Relaxed structures from a DFT study of the gas-phase ligand exchange RhH(CO)4 + AlCl3 → RhCl(CO)4 + AlHCl2

They can include metastable forms and fragments. Learned potentials proposed many of the starting structures.

A free molecule (4 C, 1 H, 4 O and 1 Rh atoms, singlet), relaxed in ωB97X-D3(BJ):
10
pbc="F F F"
Rh -0.05 -0.007 0.132
C -1.89 -0.5 -0.326
O -2.97 -0.787 -0.537
C 0.653 0.092 -1.717
O 1.056 0.149 -2.776
C 1.154 -1.408 0.785
O 1.829 -2.217 1.212
C 0.318 1.849 0.639
O 0.51 2.915 0.984
H -0.61 -0.085 1.604

A free molecule (4 C, 1 Cl, 4 O and 1 Rh atoms, singlet), relaxed in ωB97X-D3(BJ):
10
pbc="F F F"
Rh -0.017 0.055 -0.09
C 0.295 -0.907 1.505
O 0.481 -1.487 2.464
C 0.796 -1.335 -1.277
O 1.238 -2.07 -2.017
C -2.004 0.107 0.14
O -3.132 0.181 0.195
C 1.075 1.638 0.461
O 1.675 2.568 0.7
Cl -0.407 1.251 -2.082

The reactants' complex (1 Al, 4 C, 3 Cl, 1 H, 4 O and 1 Rh atoms, singlet), relaxed in ωB97X-D3(BJ):
14
pbc="F F F"
Rh 0.569 -0.229 -0.254
C -0.555 -1.769 -0.65
O -1.119 -2.726 -0.854
C -0.224 1.062 -1.594
O -0.68 1.785 -2.328
C 2.289 -0.782 -1.276
O 3.239 -1.121 -1.783
C 1.327 1.079 0.973
O 1.849 1.764 1.704
H 0.976 -1.175 0.933
Al -1.563 0.401 1.098
Cl -1.485 -0.706 2.892
Cl -3.178 -0.095 -0.196
Cl -1.445 2.511 1.334
